Relaxed structures from a DFT study of interstitial H in amorphous InGaZnO4 of low density (5.24 g/cm³)

They can include metastable forms and reference structures, such as a clean host or a free molecule. Learned potentials proposed many of the starting structures, and made any amorphous part.

A periodic cell (Ga24HIn24O96Zn24, charge +1), relaxed in HSE06:
169
Lattice="13.4297 0 0 0 13.4297 0 0 0 13.4297" pbc="T T T"
In 11.523 0.252 0.053
O 4.157 2.096 0.084
Zn 4.259 5.954 0.09
In 7.694 5.162 0.165
O 8.906 9.751 0.214
O 5.428 10.065 0.221
O 6.989 1.826 0.407
O 12.467 2.359 0.769
O 11.402 7.913 0.756
O 9.964 1.477 1.012
Ga 9.624 11.247 1.117
O 1.96 0.078 1.274
O 1.817 2.992 1.408
O 8.573 6.469 1.454
In 9.569 8.212 1.583
Ga 4.792 10.9 1.649
O 5.09 12.798 1.637
O 3.546 5.253 1.686
In 13.253 8.114 1.752
O 12.507 13.133 1.752
O 7.81 3.944 1.921
In 0.512 1.306 2.059
Ga 6.679 2.565 2.12
Ga 3.495 3.445 2.114
O 3.125 10.678 2.234
In 11.119 2.796 2.333
O 10.732 10.429 2.322
O 8.593 12.191 2.283
Zn 9.31 0.479 2.547
O 1.697 7.708 2.507
Zn 2.882 12.584 2.605
O 6.198 10.678 2.84
Zn 12.416 11.521 2.84
O 5.046 2.8 2.853
Zn 8.877 5.169 2.941
O 7.529 1.213 3.048
O 10.784 4.686 2.955
O 0.038 9.841 3.006
In 6.633 12.742 3.037
In 2.394 5.965 3.301
Zn 2.075 9.468 3.269
O 12.082 7.314 3.377
O 8.772 8.521 3.463
O 12.724 2.255 3.635
O 0.441 4.961 3.619
O 1.711 1.529 3.874
O 10.16 1.513 3.934
O 2.905 3.927 3.9
Ga 12.118 5.549 3.899
Zn 9.655 10.269 3.898
Ga 1.121 3.278 4.208
Ga 6.585 9.768 4.325
O 3.033 12.564 4.473
O 12.138 12.641 4.544
O 6.263 8.013 4.603
Ga 11.787 1.001 4.721
O 8.116 5.571 4.699
Ga 8.009 7.382 4.711
In 12.646 8.722 4.771
Zn 8.136 1.292 4.926
Zn 4.559 3.208 4.855
O 3.403 6.548 4.999
O 2.89 9.337 5.146
O 8.08 10.665 5.088
O 6.628 13.15 5.08
Ga 2.587 0.703 5.274
O 10.985 9.886 5.329
Zn 4.474 8.142 5.417
O 6.666 2.55 5.543
Zn 3.581 11.138 5.559
O 11.891 5.523 5.725
O 5.448 10.47 5.664
O 4.152 1.525 5.756
O 0.288 10.178 5.879
O 0.99 3.583 6.007
O 0.509 7.528 5.995
In 7.51 4.251 6.224
Ga 6.774 11.655 6.23
O 8.779 7.953 6.303
In 12.177 11.505 6.271
Ga 1.578 9.01 6.445
Ga 5.777 1.022 6.452
O 11.826 1.467 6.514
O 4.744 4.37 6.57
In 0.371 5.494 6.578
Ga 3.606 5.803 6.642
O 1.504 0.705 6.748
O 8.63 0.759 6.673
In 9.388 9.912 6.74
O 9.371 3.78 7.033
Zn 10.013 1.984 7.211
Zn 10.987 4.74 7.223
In 0.189 2.279 7.348
O 4.571 7.356 7.328
O 3.05 11.592 7.45
O 10.386 11.655 7.406
O 5.814 12.76 7.397
O 7.113 5.625 7.743
O 2.125 5.692 7.717
O 7.799 10.955 7.761
In 8.816 6.778 7.945
O 12.719 4.15 8.106
O 13.016 12.002 8.079
O 5.759 1.787 8.211
Zn 4.871 3.46 8.243
O 2.076 8.866 8.176
In 8.871 12.845 8.182
Ga 4.637 11.701 8.301
In 1.485 12.716 8.267
Ga 5.986 6.937 8.371
O 10.392 9.136 8.535
Zn 11.986 0.061 8.554
O 10.467 6.068 8.765
Zn 1.411 7.159 8.828
H 10.684 10.023 8.798
O 5.279 10.053 8.815
O 10.315 0.84 8.924
O 7.495 7.976 9.043
O 0.125 1.165 9.078
O 13.116 6.752 9.426
In 3.745 8.753 9.386
In 7.221 10.031 9.613
Ga 5.881 0.69 9.673
In 11.37 7.726 9.693
O 7.503 13.2 9.728
O 4.584 12.73 9.828
O 4.496 4.059 9.95
O 5.208 7.029 10.034
In 12.566 4.848 10.06
O 1.743 12.584 10.341
O 2.542 7.278 10.411
Zn 3.699 5.709 10.476
Zn 10.494 1.693 10.605
O 8.765 11.031 10.745
O 10.912 3.632 10.77
Zn 0.609 0.742 10.885
Zn 6.982 7.21 10.994
Ga 3.334 12.014 11.04
O 3.583 10.132 11.111
O 5.784 1.518 11.296
O 11.387 8.946 11.372
Ga 8.271 12.777 11.364
Ga 9.837 4.98 11.52
O 11.296 6.2 11.499
O 6.49 9.096 11.477
O 8.346 6.057 11.627
O 12.123 1.023 11.662
O 9.144 0.934 11.806
O 0.088 4.215 11.763
In 4.897 3.327 11.88
Zn 10.153 10.291 11.926
O 1.635 1.689 12.176
O 3.205 4.787 12.202
Zn 2.001 7.623 12.238
Ga 4.708 9.18 12.261
Zn 12.289 2.896 12.354
Ga 12.007 7.608 12.514
O 3.778 12.85 12.585
O 7.101 12.323 12.673
O 9.159 3.807 12.829
In 1.685 3.655 12.894
O 5.827 4.955 12.854
O 3.822 7.725 12.868
Zn 7.196 10.372 12.932
O 10.418 11.951 13.048
In 5.639 0.344 13.137
O 0.334 7.695 13.075
Ga 8.686 2.06 13.199
Ga 2.794 0.829 13.289

A periodic cell (Ga24HIn24O96Zn24, charge +1), relaxed in r2SCAN:
169
Lattice="13.4297 0 0 0 13.4297 0 0 0 13.4297" pbc="T T T"
In 11.458 0.318 0.02
In 7.808 5.249 0.013
Zn 4.284 5.981 0.071
O 4.107 2.217 0.243
O 8.919 9.768 0.173
O 5.421 10.09 0.274
O 6.97 1.858 0.356
O 12.428 2.408 0.742
O 11.386 7.886 0.761
O 9.923 1.583 0.996
Ga 9.614 11.261 1.109
O 1.913 0.066 1.263
O 1.751 2.979 1.439
O 8.517 6.51 1.454
O 3.45 5.219 1.583
In 9.56 8.242 1.594
O 8.026 3.872 1.73
Ga 4.788 10.922 1.714
O 5.076 12.827 1.664
In 13.235 8.096 1.762
O 12.41 13.158 1.755
In 0.454 1.31 2.043
Ga 3.535 3.392 1.997
Ga 6.736 2.638 2.066
O 3.097 10.678 2.231
O 8.557 12.245 2.215
In 11.071 2.857 2.322
O 10.692 10.413 2.336
Zn 9.278 0.524 2.486
O 1.687 7.706 2.527
Zn 2.811 12.575 2.605
Zn 12.389 11.517 2.817
O 5.145 2.988 2.857
Zn 8.825 5.182 2.898
O 6.201 10.714 2.896
O 7.51 1.268 3.03
O 10.732 4.719 3.026
O 0.029 9.855 2.991
In 6.628 12.785 3.075
In 2.35 5.912 3.261
Zn 2.068 9.464 3.281
O 12.058 7.308 3.405
O 8.745 8.52 3.479
O 12.666 2.266 3.621
O 0.381 4.95 3.63
O 2.878 3.87 3.816
O 1.632 1.485 3.901
O 10.109 1.476 3.971
Ga 12.072 5.556 3.987
Zn 9.693 10.213 3.965
Ga 1.095 3.27 4.195
Ga 6.63 9.783 4.375
O 6.231 8.022 4.545
O 3.08 12.552 4.458
O 12.114 12.609 4.525
O 8.013 5.512 4.638
Ga 11.786 0.978 4.69
Ga 7.962 7.338 4.696
Zn 4.508 3.269 4.799
In 12.7 8.706 4.779
Zn 8.221 1.335 4.904
O 3.385 6.476 4.964
O 2.955 9.324 5.126
O 8.145 10.662 5.14
O 6.737 13.192 5.121
Ga 2.613 0.695 5.25
Zn 4.472 8.062 5.347
O 11.036 9.833 5.375
Zn 3.655 11.128 5.544
O 4.202 1.541 5.644
O 6.853 2.445 5.715
O 5.517 10.521 5.714
O 11.816 5.547 5.829
O 0.381 10.193 5.837
O 0.998 3.619 5.999
O 0.576 7.518 5.986
In 7.515 4.277 6.279
O 8.691 7.896 6.277
In 12.242 11.479 6.271
Ga 6.875 11.682 6.272
H 9.591 13.133 6.259
Ga 1.646 9.009 6.437
Ga 5.762 1.024 6.458
O 11.872 1.384 6.508
O 4.778 4.354 6.517
O 8.961 0.386 6.566
Ga 3.58 5.77 6.63
In 0.318 5.514 6.674
O 1.58 0.716 6.759
In 9.471 9.805 6.844
O 9.386 3.611 6.998
Zn 10.107 1.897 7.257
In 0.233 2.265 7.326
Zn 10.922 4.662 7.325
O 4.562 7.312 7.27
O 10.393 11.675 7.301
O 3.086 11.61 7.419
O 5.875 12.783 7.428
O 7.169 5.625 7.812
O 2.138 5.671 7.766
O 7.837 10.933 7.818
O 12.689 4.07 8.102
In 8.87 6.913 8.073
O 13.062 11.986 8.088
O 5.681 1.795 8.224
Zn 4.882 3.506 8.232
O 2.092 8.889 8.186
Ga 5.953 6.904 8.35
Ga 4.665 11.708 8.291
In 1.535 12.727 8.288
O 10.041 8.667 8.52
In 8.991 12.614 8.518
Zn 12.054 0.046 8.584
Zn 1.383 7.2 8.816
O 5.264 10.062 8.832
O 10.354 0.791 8.956
O 13.007 6.694 9.041
O 0.176 1.158 9.078
O 10.222 5.74 9.121
O 7.352 7.984 9.061
In 3.737 8.761 9.436
In 7.209 10.008 9.637
Ga 5.84 0.726 9.701
In 11.353 7.725 9.698
O 4.595 12.727 9.837
O 7.519 13.356 9.798
O 4.521 4.107 9.933
In 12.635 4.859 10.036
O 5.115 7.043 10.02
Zn 3.623 5.714 10.434
O 2.443 7.282 10.435
O 1.753 12.612 10.373
Zn 10.545 1.721 10.612
O 8.866 11.199 10.591
O 11.023 3.615 10.763
Zn 0.637 0.785 10.911
Zn 6.897 7.227 10.973
Ga 9.815 5.09 11.085
Ga 3.345 12.052 11.069
O 3.565 10.166 11.152
O 5.674 1.531 11.339
O 11.391 6.255 11.421
O 11.426 9.003 11.367
Ga 8.291 12.846 11.431
O 6.482 9.139 11.51
O 12.175 1.054 11.649
O 8.401 6.241 11.551
O 0.124 4.285 11.775
Zn 10.187 10.363 11.841
O 9.222 0.962 11.856
In 4.897 3.385 11.899
O 1.7 1.75 12.158
O 3.22 4.811 12.177
Zn 12.263 2.985 12.342
Zn 2.001 7.624 12.286
Ga 4.695 9.228 12.299
O 9.056 3.858 12.468
Ga 12.001 7.645 12.512
O 3.78 12.911 12.616
O 7.096 12.301 12.67
O 5.865 5.019 12.842
In 1.686 3.713 12.943
O 3.824 7.748 12.873
Zn 7.188 10.364 13.007
O 10.383 11.979 13.024
O 0.332 7.709 13.091
In 5.65 0.334 13.177
Ga 8.67 2.198 13.153
Ga 2.79 0.887 13.333

A periodic cell (Ga24HIn24O96Zn24, charge +1), relaxed in HSE06:
169
Lattice="13.4297 0 0 0 13.4297 0 0 0 13.4297" pbc="T T T"
In 11.487 0.314 0.042
Zn 4.275 5.985 0.076
O 4.123 2.214 0.218
O 8.913 9.786 0.192
O 5.44 10.065 0.288
O 6.987 1.826 0.372
O 12.448 2.417 0.762
O 11.365 7.91 0.772
O 9.95 1.602 0.984
Ga 9.626 11.269 1.121
O 1.936 0.09 1.277
O 1.774 2.977 1.409
O 8.499 6.491 1.415
In 9.511 8.222 1.548
O 3.462 5.234 1.604
O 7.988 3.878 1.719
Ga 4.812 10.92 1.715
O 5.103 12.817 1.656
In 13.217 8.108 1.768
O 12.455 13.169 1.755
Ga 3.531 3.41 1.996
In 0.476 1.323 2.05
Ga 6.721 2.632 2.064
O 8.537 12.292 2.149
O 3.124 10.669 2.23
In 11.1 2.85 2.332
O 10.693 10.467 2.368
Zn 9.259 0.563 2.465
O 1.667 7.694 2.512
Zn 2.808 12.552 2.607
O 5.131 2.989 2.848
Zn 12.389 11.529 2.831
Zn 8.822 5.173 2.875
O 6.211 10.72 2.909
O 7.499 1.281 3.047
O 10.736 4.704 3.024
O 0.028 9.846 2.998
In 6.647 12.786 3.064
In 2.33 5.91 3.25
Zn 2.075 9.449 3.26
O 12.087 7.298 3.415
O 8.791 8.464 3.462
O 12.671 2.254 3.627
O 0.375 4.936 3.626
O 2.86 3.872 3.806
O 1.625 1.493 3.919
O 10.121 1.463 3.969
Ga 12.072 5.548 3.985
Zn 9.711 10.146 3.979
Ga 1.091 3.272 4.211
Ga 6.615 9.789 4.39
O 6.247 8.025 4.534
O 3.024 12.537 4.469
O 8.026 5.508 4.636
O 12.129 12.609 4.553
Ga 11.791 0.973 4.7
Ga 7.972 7.333 4.698
Zn 4.475 3.269 4.798
In 12.708 8.694 4.784
Zn 8.226 1.309 4.914
O 3.357 6.463 4.95
O 2.953 9.311 5.121
O 8.149 10.626 5.146
O 6.767 13.177 5.109
Ga 2.614 0.693 5.255
Zn 4.469 8.029 5.316
O 11.047 9.805 5.399
Zn 3.64 11.12 5.55
O 4.229 1.51 5.597
O 5.515 10.535 5.715
O 6.896 2.436 5.771
O 11.83 5.535 5.827
O 0.375 10.169 5.847
O 0.987 3.622 6.009
O 0.566 7.512 6
In 7.581 4.269 6.277
O 8.703 7.889 6.278
In 12.245 11.455 6.273
Ga 6.885 11.679 6.265
H 9.62 13.108 6.279
Ga 1.65 8.992 6.432
Ga 5.767 1.028 6.462
O 11.891 1.399 6.513
O 4.706 4.328 6.524
O 8.991 0.361 6.572
Ga 3.558 5.768 6.62
In 0.32 5.51 6.672
O 1.629 0.759 6.796
In 9.475 9.796 6.855
O 9.421 3.606 7.016
O 4.575 7.284 7.227
Zn 10.117 1.878 7.27
In 0.242 2.275 7.341
Zn 10.947 4.671 7.344
O 10.403 11.653 7.315
O 3.092 11.624 7.428
O 5.881 12.782 7.409
O 7.175 5.63 7.779
O 2.12 5.69 7.76
O 7.843 10.932 7.82
O 12.712 4.09 8.127
In 8.862 6.92 8.076
O 13.083 12.002 8.058
O 5.625 1.781 8.225
Zn 4.825 3.489 8.235
O 2.116 8.879 8.175
Ga 5.947 6.898 8.323
Ga 4.674 11.72 8.286
In 1.544 12.736 8.281
O 10.034 8.659 8.525
In 9 12.602 8.519
Zn 12.066 0.05 8.57
Zn 1.374 7.21 8.828
O 5.254 10.073 8.841
O 10.358 0.77 8.968
O 7.338 7.984 9.044
O 0.169 1.169 9.08
O 10.214 5.759 9.121
O 13.001 6.715 9.109
In 3.731 8.777 9.45
In 7.197 10.003 9.622
Ga 5.832 0.735 9.703
In 11.336 7.73 9.713
O 4.601 12.728 9.835
O 7.519 13.38 9.763
O 4.493 4.106 9.94
O 5.103 7.052 9.983
In 12.622 4.874 10.057
Zn 3.618 5.728 10.45
O 2.443 7.308 10.443
O 1.761 12.613 10.357
Zn 10.543 1.714 10.624
O 8.851 11.217 10.583
O 11.013 3.627 10.769
Zn 0.637 0.785 10.908
Zn 6.886 7.235 10.953
Ga 9.805 5.095 11.095
Ga 3.348 12.061 11.065
O 3.573 10.175 11.162
O 5.683 1.544 11.337
O 11.362 6.272 11.441
O 11.412 9.013 11.366
Ga 8.253 12.868 11.398
O 8.369 6.216 11.538
O 6.476 9.146 11.494
O 12.169 1.062 11.675
O 0.114 4.287 11.781
Zn 10.209 10.412 11.83
O 9.203 0.956 11.852
In 4.882 3.387 11.888
O 1.706 1.747 12.153
O 3.207 4.81 12.187
Zn 1.984 7.667 12.29
Ga 4.698 9.233 12.309
Zn 12.252 2.992 12.359
O 9.039 3.85 12.466
Ga 11.982 7.667 12.523
O 7.062 12.306 12.622
O 3.78 12.924 12.607
O 5.847 5.01 12.831
In 1.681 3.701 12.919
O 3.818 7.757 12.869
Zn 7.19 10.38 12.988
O 0.308 7.747 13.1
O 10.435 11.974 13.052
In 5.646 0.343 13.171
Ga 8.671 2.189 13.152
Ga 2.797 0.898 13.334
In 7.781 5.225 13.425

A periodic cell (Ga24HIn24O96Zn24, charge -1), relaxed in r2SCAN:
169
Lattice="13.4297 0 0 0 13.4297 0 0 0 13.4297" pbc="T T T"
In 7.774 5.232 0.039
Zn 4.25 5.981 0.113
O 4.052 2.295 0.249
O 5.357 10.18 0.203
O 6.942 1.819 0.4
O 8.737 9.712 0.404
O 12.421 2.427 0.714
O 11.396 7.98 0.698
O 9.903 1.601 0.968
Ga 9.603 11.226 0.985
O 1.962 0.105 1.296
O 1.715 3.042 1.477
O 8.548 6.452 1.472
In 9.556 8.203 1.578
O 5.104 12.843 1.628
O 3.483 5.23 1.667
In 13.24 8.09 1.726
Ga 4.744 10.954 1.681
O 12.447 13.179 1.689
O 7.969 3.856 1.765
In 0.461 1.334 2.027
Ga 3.51 3.395 2.047
Ga 6.713 2.591 2.116
O 8.545 12.248 2.12
O 3.058 10.71 2.229
In 11.066 2.843 2.31
O 10.712 10.511 2.289
Zn 9.281 0.499 2.464
O 1.674 7.681 2.547
Zn 2.776 12.594 2.678
Zn 12.385 11.538 2.77
O 5.102 2.905 2.886
Zn 8.819 5.143 2.928
O 0.023 9.848 2.931
O 6.129 10.699 2.885
O 10.741 4.707 3.036
In 6.657 12.749 3.034
O 7.534 1.248 3.08
In 2.34 5.897 3.327
Zn 2.045 9.469 3.277
O 12.059 7.275 3.371
O 8.826 8.478 3.49
O 12.71 2.291 3.589
O 0.402 4.958 3.829
O 1.649 1.444 3.928
O 10.152 1.482 3.864
O 2.868 3.846 3.894
Zn 9.663 10.26 3.876
Ga 12.058 5.544 4.025
Ga 1.086 3.211 4.297
Ga 6.593 9.8 4.373
O 6.22 8.028 4.495
O 3.065 12.536 4.518
O 12.21 12.631 4.493
Ga 11.781 0.984 4.63
O 8.001 5.52 4.651
Ga 7.956 7.348 4.678
In 12.667 8.712 4.728
Zn 4.54 3.185 4.857
Zn 8.138 1.239 4.977
O 3.417 6.491 4.984
O 2.944 9.322 5.119
O 8.121 10.698 5.052
O 6.584 13.166 5.077
Ga 2.542 0.653 5.338
O 11.018 9.873 5.295
Zn 4.482 8.092 5.36
O 6.667 2.503 5.598
Zn 3.656 11.113 5.595
O 0.377 10.21 5.712
O 4.091 1.528 5.824
O 5.515 10.496 5.751
O 11.789 5.512 5.868
O 0.52 7.506 5.977
O 0.919 3.447 6.116
In 12.223 11.505 6.239
In 7.479 4.252 6.276
O 8.604 7.949 6.274
Ga 6.879 11.714 6.256
O 11.761 1.47 6.382
Ga 1.59 9.007 6.396
Ga 5.747 1.023 6.492
O 4.78 4.362 6.573
Ga 3.608 5.783 6.646
O 8.669 0.538 6.669
In 0.312 5.422 6.654
O 1.38 0.538 6.76
In 9.481 9.838 6.794
O 9.331 3.613 7.004
Zn 10.02 1.816 7.199
Zn 10.904 4.57 7.343
O 4.582 7.34 7.293
In 0.019 2.072 7.422
O 10.528 11.573 7.431
O 5.858 12.785 7.434
O 3.085 11.601 7.476
O 2.128 5.655 7.722
O 7.875 10.966 7.741
O 7.187 5.643 7.8
In 8.909 6.913 8.025
O 2.108 8.865 8.129
O 13.291 11.333 8.094
O 12.637 3.972 8.17
O 5.736 1.808 8.258
Zn 4.88 3.49 8.272
Ga 6.006 6.939 8.349
Ga 4.682 11.712 8.319
In 9.039 12.742 8.324
O 10.145 8.61 8.372
In 1.47 12.635 8.359
Zn 1.403 7.183 8.771
O 5.316 10.07 8.837
H 12.675 11.329 8.85
O 10.383 0.876 8.982
O 13.029 6.653 8.967
O 0.016 0.777 9.11
O 7.413 8.012 9.062
O 10.208 5.748 9.155
In 3.77 8.758 9.367
In 11.431 7.782 9.638
In 7.295 10.072 9.615
Ga 5.931 0.706 9.716
Zn 11.816 13.16 9.832
O 7.567 13.292 9.78
O 4.634 12.73 9.866
O 4.491 4.088 9.973
In 12.608 4.899 10.046
O 5.15 7.046 10.01
O 2.468 7.291 10.394
O 1.782 12.567 10.431
Zn 10.308 1.924 10.55
Zn 3.66 5.734 10.469
O 8.941 11.148 10.499
O 10.987 3.712 10.834
Zn 0.682 0.759 10.938
Zn 6.939 7.295 10.965
Zn 10.957 11.067 11.017
Ga 9.806 5.208 11.091
O 3.557 10.14 11.114
Ga 3.393 12.027 11.08
O 11.648 9.174 11.183
O 5.69 1.529 11.352
O 11.405 6.392 11.403
Ga 8.434 12.757 11.385
O 6.469 9.15 11.492
O 12.133 1.091 11.597
O 8.391 6.29 11.618
O 0.139 4.25 11.737
O 9.161 1.005 11.822
In 4.886 3.375 11.933
O 1.712 1.722 12.182
O 3.19 4.844 12.207
Zn 2.012 7.659 12.238
Zn 12.227 2.995 12.32
Ga 4.701 9.218 12.263
O 8.968 3.854 12.441
Ga 12.022 7.859 12.435
O 7.159 12.26 12.589
O 3.816 12.907 12.622
In 1.681 3.694 12.948
O 5.83 5.015 12.876
O 3.828 7.745 12.865
O 10.315 12.041 12.917
Zn 7.188 10.339 12.983
In 5.734 0.254 13.125
O 0.353 7.79 13.056
Ga 8.621 2.195 13.152
Ga 2.847 0.881 13.349
In 11.417 0.332 13.412

A periodic cell (Ga24HIn24O96Zn24, charge -1), relaxed in HSE06:
169
Lattice="13.4297 0 0 0 13.4297 0 0 0 13.4297" pbc="T T T"
In 11.457 0.314 0
In 7.751 5.196 0.018
Zn 4.247 5.984 0.114
O 4.087 2.28 0.226
O 5.388 10.145 0.224
O 6.968 1.786 0.415
O 8.736 9.733 0.425
O 12.454 2.453 0.736
O 11.373 7.99 0.722
O 9.943 1.614 0.943
Ga 9.626 11.23 1.013
O 1.985 0.129 1.302
O 1.751 3.039 1.441
O 8.528 6.428 1.428
In 9.504 8.177 1.536
O 5.13 12.83 1.626
O 3.503 5.245 1.684
In 13.224 8.103 1.738
Ga 4.775 10.947 1.682
O 12.494 13.198 1.701
O 7.939 3.86 1.754
In 0.489 1.352 2.032
Ga 3.517 3.414 2.047
Ga 6.707 2.584 2.113
O 8.534 12.295 2.061
O 3.089 10.699 2.224
In 11.104 2.837 2.315
O 10.713 10.56 2.34
Zn 9.275 0.538 2.438
O 1.66 7.673 2.531
Zn 2.784 12.574 2.667
Zn 12.392 11.556 2.791
O 5.1 2.908 2.878
Zn 8.822 5.134 2.902
O 0.026 9.842 2.944
O 6.146 10.703 2.898
O 10.75 4.696 3.027
In 6.683 12.747 3.021
O 7.533 1.257 3.091
In 2.328 5.899 3.312
Zn 2.054 9.457 3.256
O 12.091 7.269 3.384
O 8.859 8.418 3.473
O 12.732 2.289 3.594
O 10.189 1.48 3.836
O 0.405 4.949 3.803
O 1.653 1.457 3.935
O 2.859 3.853 3.879
Zn 9.683 10.182 3.903
Ga 12.067 5.535 4.014
Ga 1.088 3.218 4.303
Ga 6.583 9.8 4.384
O 6.235 8.027 4.497
O 3.017 12.52 4.52
O 12.225 12.635 4.533
Ga 11.797 0.988 4.636
O 8.01 5.511 4.641
Ga 7.966 7.338 4.683
In 12.678 8.696 4.741
Zn 4.517 3.194 4.856
Zn 8.124 1.228 4.984
O 3.386 6.483 4.974
O 2.937 9.315 5.118
O 8.124 10.656 5.064
O 6.613 13.15 5.064
Ga 2.543 0.65 5.331
Zn 4.476 8.066 5.337
O 11.025 9.829 5.331
O 6.688 2.507 5.64
Zn 3.64 11.11 5.601
O 0.362 10.184 5.737
O 5.509 10.504 5.747
O 4.11 1.507 5.775
O 11.812 5.505 5.856
O 0.518 7.499 5.996
O 0.922 3.466 6.117
In 12.211 11.476 6.242
Ga 6.881 11.704 6.248
In 7.531 4.249 6.269
O 8.635 7.925 6.274
O 11.788 1.516 6.375
Ga 1.594 8.994 6.4
Ga 5.739 1.027 6.492
O 8.72 0.529 6.647
O 4.711 4.344 6.577
Ga 3.58 5.785 6.638
In 0.317 5.423 6.653
O 1.428 0.589 6.791
In 9.479 9.82 6.816
O 9.357 3.621 7.012
Zn 10.043 1.817 7.203
Zn 10.93 4.58 7.339
O 4.585 7.318 7.255
In 0.037 2.093 7.426
O 10.523 11.551 7.428
O 5.853 12.782 7.408
O 3.085 11.62 7.485
O 2.109 5.676 7.726
O 7.874 10.967 7.741
O 7.18 5.645 7.77
In 8.891 6.913 8.04
O 2.124 8.86 8.129
O 13.297 11.393 8.08
O 12.659 3.998 8.183
O 5.681 1.798 8.255
Zn 4.823 3.477 8.272
Ga 5.988 6.93 8.325
Ga 4.684 11.722 8.314
In 9.047 12.745 8.297
O 10.116 8.602 8.404
In 1.482 12.667 8.36
Zn 1.385 7.196 8.79
O 5.3 10.079 8.849
H 12.712 11.309 8.849
O 10.377 0.87 8.98
O 13.012 6.68 9.041
O 7.386 8.01 9.044
O 0.026 0.807 9.109
O 10.191 5.76 9.161
In 3.758 8.773 9.391
In 7.281 10.062 9.602
Ga 5.912 0.72 9.715
In 11.398 7.782 9.67
O 7.558 13.325 9.723
Zn 11.82 13.151 9.806
O 4.635 12.733 9.861
O 4.451 4.084 9.977
O 5.128 7.048 9.979
In 12.591 4.906 10.061
O 2.459 7.316 10.409
O 1.791 12.577 10.421
Zn 3.643 5.743 10.481
O 8.884 11.145 10.522
Zn 10.32 1.902 10.565
O 10.975 3.715 10.834
Zn 0.677 0.766 10.94
Zn 6.92 7.292 10.949
Ga 9.792 5.203 11.089
O 3.567 10.151 11.131
Zn 10.947 11.075 11.068
Ga 3.396 12.037 11.08
O 11.624 9.16 11.207
O 5.7 1.542 11.349
Ga 8.363 12.779 11.325
O 11.368 6.392 11.429
O 6.461 9.145 11.483
O 12.132 1.108 11.628
O 8.354 6.255 11.598
O 0.124 4.259 11.742
O 9.145 0.976 11.813
In 4.868 3.376 11.919
O 1.728 1.732 12.169
O 3.175 4.844 12.217
Zn 12.213 3.008 12.341
Zn 1.995 7.692 12.252
Ga 4.706 9.221 12.279
O 8.951 3.831 12.432
Ga 11.999 7.856 12.46
O 7.115 12.272 12.543
O 3.817 12.922 12.615
In 1.668 3.692 12.926
O 5.815 5.005 12.858
O 3.82 7.753 12.866
Zn 7.203 10.356 12.955
O 10.414 12.004 12.972
In 5.725 0.271 13.127
Ga 8.631 2.17 13.143
O 0.329 7.807 13.076
Ga 2.853 0.897 13.346
